Relaxed structures: P63/mmc MoTe2(0001) on P212121 BaGeO3(001)

10 cells of MoTe2(0001) on 4 of BaGeO3(001), with [5-4-10] along [100]; the film is strained by +0.9% and −4.7% in the plane and +1.8% along its normal. The learned potential PET-MAD placed the film on the substrate, for up to three pairs of terminations. DFT then relaxed up to 6 Å on each side of the interface, with the rest of the substrate held and the rest of the film rigid, and the same atoms of each slab alone.

The interface (24 Ba, 24 Ge, 40 Mo, 72 O and 80 Te atoms), relaxed in r2SCAN+rVV10:
240
Lattice="-9.1875 0 0 -4.5937 -11.4001 0 0 0 60.48" pbc="T T F"
O -8.109 -6.161 7.611
O -3.515 -6.161 7.611
O -8.109 -0.461 7.611
O -3.515 -0.461 7.611
Ba -10.478 -10.392 8.014
Ba -5.884 -10.392 8.014
Ba -10.478 -4.692 8.014
Ba -5.884 -4.692 8.014
O -12.706 -9.102 8.542
O -8.113 -9.102 8.542
O -8.113 -3.402 8.542
O -3.519 -3.402 8.542
Ge -8.403 -7.415 8.725
Ge -3.809 -7.415 8.725
Ge -8.403 -1.715 8.725
Ge -3.809 -1.715 8.725
O -10.2 -7.389 9.064
O -5.606 -7.389 9.064
O -5.606 -1.689 9.064
O -1.013 -1.689 9.064
O -7.906 -6.975 10.426
O -3.312 -6.975 10.426
O -7.906 -1.275 10.426
O -3.312 -1.275 10.426
Ge -10.722 -6.839 10.694
Ge -6.128 -6.839 10.694
Ge -6.128 -1.139 10.694
Ge -1.535 -1.139 10.694
O -10.428 -10.833 10.778
O -5.834 -10.833 10.778
O -10.428 -5.133 10.778
O -5.834 -5.133 10.778
Ba -12.784 -9.604 11.498
Ba -8.19 -9.604 11.498
Ba -8.19 -3.904 11.498
Ba -3.597 -3.904 11.498
O -10.376 -7.905 11.998
O -5.782 -7.905 11.998
O -5.782 -2.204 11.998
O -1.189 -2.204 11.998
O -12.611 -10.756 13.872
O -8.018 -10.756 13.872
O -8.018 -5.056 13.872
O -3.424 -5.056 13.872
Ba -10.227 -6.735 14.349
Ba -5.633 -6.735 14.349
Ba -5.634 -1.035 14.349
Ba -1.04 -1.035 14.349
O -7.992 -7.952 15.003
O -3.398 -7.952 15.003
O -7.992 -2.251 15.003
O -3.398 -2.251 15.003
Ge -12.293 -9.647 15.152
Ge -7.7 -9.647 15.152
Ge -7.7 -3.947 15.152
Ge -3.106 -3.947 15.152
O -10.509 -9.752 15.469
O -5.915 -9.752 15.469
O -10.509 -4.052 15.469
O -5.915 -4.052 15.469
O -12.806 -10.198 16.794
O -8.212 -10.198 16.794
O -8.212 -4.498 16.794
O -3.618 -4.498 16.794
Ge -9.997 -10.304 17.111
Ge -5.403 -10.304 17.111
Ge -9.997 -4.604 17.111
Ge -5.403 -4.604 17.111
O -10.289 -6.299 17.26
O -5.695 -6.299 17.26
O -5.695 -0.599 17.26
O -1.101 -0.599 17.26
Ba -7.93 -7.515 17.914
Ba -3.337 -7.515 17.914
Ba -7.93 -1.815 17.914
Ba -3.337 -1.815 17.914
O -10.315 -9.194 18.391
O -5.721 -9.194 18.391
O -10.315 -3.494 18.391
O -5.721 -3.494 18.391
O -3.501 -6.329 20.249
O -8.092 -6.35 20.271
O -8.093 -0.651 20.266
O -3.496 -0.666 20.278
Ba -10.482 -10.374 20.747
Ba -5.904 -10.377 20.747
Ba -10.487 -4.667 20.76
Ba -5.894 -4.664 20.754
O -12.729 -9.119 21.413
O -8.131 -9.136 21.463
Ge -3.84 -7.418 21.535
O -3.537 -3.455 21.477
O -8.124 -3.437 21.464
Ge -8.428 -7.433 21.564
Ge -3.832 -1.753 21.569
Ge -8.427 -1.736 21.558
O -10.206 -7.307 21.845
O -5.616 -7.292 21.83
O -5.612 -1.634 21.844
O -1.019 -1.63 21.84
O -7.9 -6.893 23.199
O -3.321 -6.874 23.168
O -7.901 -1.172 23.185
O -3.311 -1.216 23.206
Ge -6.103 -6.851 23.529
Ge -10.72 -6.836 23.528
Ge -1.515 -1.151 23.527
Ge -6.105 -1.135 23.523
O -5.836 -10.855 23.648
O -10.401 -10.841 23.638
O -5.82 -5.161 23.722
O -10.419 -5.147 23.69
Ba -12.775 -9.616 24.145
Ba -8.18 -9.596 24.229
Ba -8.17 -3.885 24.219
Ba -3.588 -3.902 24.255
O -5.795 -8.103 24.646
O -10.443 -8.067 24.675
O -1.187 -2.354 24.689
O -5.814 -2.333 24.701
Te -8.519 -1.385 27.647
Te -6.689 -10.498 27.689
Te -12.651 -9.354 27.728
Te -9.422 -8.231 27.692
Te -6.239 -7.068 27.676
Te -3.019 -5.946 27.67
Te -8.986 -4.815 27.706
Te -5.775 -3.679 27.69
Te -2.568 -2.521 27.681
Te -5.312 -0.241 27.652
Mo -4.711 -10.928 29.494
Mo -10.659 -9.778 29.504
Mo -7.45 -8.615 29.516
Mo -4.268 -7.467 29.501
Mo -10.235 -6.361 29.495
Mo -7.005 -5.22 29.521
Mo -3.792 -4.075 29.507
Mo -9.768 -2.912 29.481
Mo -6.546 -1.779 29.481
Mo -3.347 -0.648 29.494
Te -6.684 -10.513 31.315
Te -12.66 -9.365 31.303
Te -9.44 -8.224 31.325
Te -6.226 -7.08 31.346
Te -3.014 -5.945 31.325
Te -9.001 -4.797 31.309
Te -5.771 -3.653 31.317
Te -2.553 -2.52 31.31
Te -8.521 -1.39 31.309
Te -5.311 -0.252 31.321
Te -4.721 -10.921 34.84
Te -10.693 -9.781 34.84
Te -7.478 -8.641 34.84
Te -4.262 -7.501 34.84
Te -10.234 -6.361 34.84
Te -7.018 -5.221 34.84
Te -3.803 -4.081 34.84
Te -9.775 -2.941 34.84
Te -6.559 -1.801 34.84
Te -3.343 -0.661 34.84
Mo -6.702 -10.521 36.66
Mo -12.674 -9.381 36.66
Mo -9.458 -8.241 36.66
Mo -6.243 -7.101 36.66
Mo -3.027 -5.961 36.66
Mo -8.999 -4.821 36.66
Mo -5.783 -3.681 36.66
Mo -2.568 -2.541 36.66
Mo -8.54 -1.401 36.66
Mo -5.324 -0.261 36.66
Te -4.721 -10.922 38.48
Te -10.693 -9.783 38.48
Te -7.477 -8.643 38.48
Te -4.262 -7.503 38.48
Te -10.234 -6.362 38.48
Te -7.018 -5.223 38.48
Te -3.802 -4.082 38.48
Te -9.774 -2.942 38.48
Te -6.559 -1.802 38.48
Te -3.343 -0.662 38.48
Te -6.699 -10.516 42.087
Te -12.671 -9.376 42.087
Te -9.455 -8.236 42.087
Te -6.24 -7.096 42.087
Te -3.024 -5.956 42.087
Te -8.996 -4.816 42.087
Te -5.78 -3.676 42.087
Te -2.565 -2.536 42.087
Te -8.537 -1.396 42.087
Te -5.321 -0.256 42.087
Mo -4.717 -10.917 43.907
Mo -10.689 -9.777 43.907
Mo -7.473 -8.637 43.907
Mo -4.257 -7.497 43.907
Mo -10.229 -6.357 43.907
Mo -7.014 -5.217 43.907
Mo -3.798 -4.077 43.907
Mo -9.77 -2.937 43.907
Mo -6.554 -1.797 43.907
Mo -3.339 -0.657 43.907
Te -6.698 -10.516 45.726
Te -12.67 -9.376 45.726
Te -9.455 -8.236 45.726
Te -6.239 -7.096 45.726
Te -3.023 -5.956 45.726
Te -8.995 -4.816 45.726
Te -5.78 -3.676 45.726
Te -2.564 -2.536 45.726
Te -8.536 -1.396 45.726
Te -5.32 -0.256 45.726
Te -4.712 -10.931 49.244
Te -10.684 -9.791 49.244
Te -7.468 -8.651 49.244
Te -4.253 -7.511 49.244
Te -10.225 -6.371 49.244
Te -7.009 -5.231 49.244
Te -3.793 -4.091 49.244
Te -9.765 -2.951 49.244
Te -6.55 -1.811 49.244
Te -3.334 -0.671 49.244
Mo -6.691 -10.528 51.063
Mo -12.663 -9.388 51.063
Mo -9.447 -8.248 51.063
Mo -6.232 -7.108 51.063
Mo -3.016 -5.968 51.063
Mo -8.988 -4.828 51.063
Mo -5.772 -3.688 51.063
Mo -2.557 -2.548 51.063
Mo -8.529 -1.408 51.063
Mo -5.313 -0.268 51.063
Te -4.713 -10.932 52.877
Te -10.685 -9.792 52.877
Te -7.47 -8.652 52.877
Te -4.254 -7.512 52.877
Te -10.226 -6.372 52.877
Te -7.01 -5.232 52.877
Te -3.795 -4.092 52.877
Te -9.767 -2.952 52.877
Te -6.551 -1.812 52.877
Te -3.335 -0.672 52.877

The strained slab of P63/mmc MoTe2(0001) alone (40 Mo and 80 Te atoms), relaxed in r2SCAN+rVV10:
120
Lattice="-9.1875 0 0 -4.5937 -11.4001 0 0 0 38.4" pbc="T T F"
Te -6.69 -10.515 6.604
Te -12.661 -9.376 6.604
Te -9.446 -8.236 6.605
Te -6.23 -7.095 6.604
Te -3.014 -5.956 6.604
Te -8.986 -4.816 6.605
Te -5.771 -3.676 6.604
Te -2.555 -2.536 6.604
Te -8.527 -1.396 6.604
Te -5.311 -0.255 6.604
Mo -4.711 -10.916 8.419
Mo -10.683 -9.776 8.419
Mo -7.468 -8.636 8.419
Mo -4.252 -7.496 8.419
Mo -10.224 -6.356 8.419
Mo -7.008 -5.215 8.42
Mo -3.793 -4.075 8.419
Mo -9.765 -2.936 8.419
Mo -6.549 -1.796 8.419
Mo -3.334 -0.655 8.419
Te -6.691 -10.514 10.238
Te -12.663 -9.374 10.238
Te -9.447 -8.234 10.238
Te -6.232 -7.094 10.238
Te -3.016 -5.954 10.238
Te -8.988 -4.814 10.238
Te -5.772 -3.674 10.238
Te -2.557 -2.534 10.238
Te -8.528 -1.394 10.238
Te -5.313 -0.254 10.238
Te -4.705 -10.935 13.759
Te -10.677 -9.795 13.759
Te -7.461 -8.655 13.759
Te -4.245 -7.515 13.759
Te -10.217 -6.375 13.759
Te -7.002 -5.235 13.759
Te -3.786 -4.095 13.759
Te -9.758 -2.955 13.759
Te -6.542 -1.815 13.759
Te -3.326 -0.675 13.759
Mo -6.686 -10.535 15.579
Mo -12.657 -9.395 15.579
Mo -9.442 -8.255 15.579
Mo -6.226 -7.115 15.579
Mo -3.01 -5.975 15.579
Mo -8.982 -4.835 15.579
Mo -5.767 -3.695 15.579
Mo -2.551 -2.555 15.579
Mo -8.523 -1.415 15.579
Mo -5.307 -0.275 15.579
Te -4.705 -10.937 17.399
Te -10.676 -9.797 17.399
Te -7.461 -8.657 17.399
Te -4.245 -7.517 17.399
Te -10.217 -6.377 17.399
Te -7.001 -5.237 17.399
Te -3.786 -4.096 17.399
Te -9.758 -2.957 17.399
Te -6.542 -1.817 17.399
Te -3.326 -0.676 17.399
Te -6.682 -10.53 21.006
Te -12.654 -9.391 21.006
Te -9.439 -8.251 21.006
Te -6.223 -7.111 21.006
Te -3.007 -5.971 21.006
Te -8.979 -4.83 21.006
Te -5.764 -3.691 21.006
Te -2.548 -2.55 21.006
Te -8.52 -1.41 21.006
Te -5.304 -0.27 21.006
Mo -4.7 -10.931 22.826
Mo -10.672 -9.791 22.826
Mo -7.456 -8.651 22.826
Mo -4.241 -7.511 22.826
Mo -10.213 -6.371 22.826
Mo -6.997 -5.231 22.826
Mo -3.781 -4.091 22.826
Mo -9.753 -2.951 22.826
Mo -6.538 -1.811 22.826
Mo -3.322 -0.671 22.826
Te -6.682 -10.53 24.645
Te -12.654 -9.39 24.645
Te -9.438 -8.25 24.645
Te -6.222 -7.11 24.645
Te -3.007 -5.97 24.645
Te -8.979 -4.83 24.645
Te -5.763 -3.69 24.645
Te -2.547 -2.55 24.645
Te -8.519 -1.41 24.645
Te -5.304 -0.27 24.645
Te -4.695 -10.945 28.163
Te -10.667 -9.805 28.163
Te -7.452 -8.665 28.163
Te -4.236 -7.525 28.163
Te -10.208 -6.385 28.163
Te -6.992 -5.245 28.163
Te -3.777 -4.105 28.163
Te -9.748 -2.965 28.163
Te -6.533 -1.825 28.163
Te -3.317 -0.685 28.163
Mo -6.675 -10.542 29.982
Mo -12.646 -9.402 29.982
Mo -9.431 -8.262 29.982
Mo -6.215 -7.122 29.982
Mo -3 -5.982 29.982
Mo -8.971 -4.842 29.982
Mo -5.756 -3.702 29.982
Mo -2.54 -2.562 29.982
Mo -8.512 -1.422 29.982
Mo -5.296 -0.282 29.982
Te -4.697 -10.946 31.796
Te -10.669 -9.806 31.796
Te -7.453 -8.666 31.796
Te -4.237 -7.526 31.796
Te -10.209 -6.386 31.796
Te -6.994 -5.246 31.796
Te -3.778 -4.106 31.796
Te -9.75 -2.966 31.796
Te -6.534 -1.826 31.796
Te -3.319 -0.686 31.796
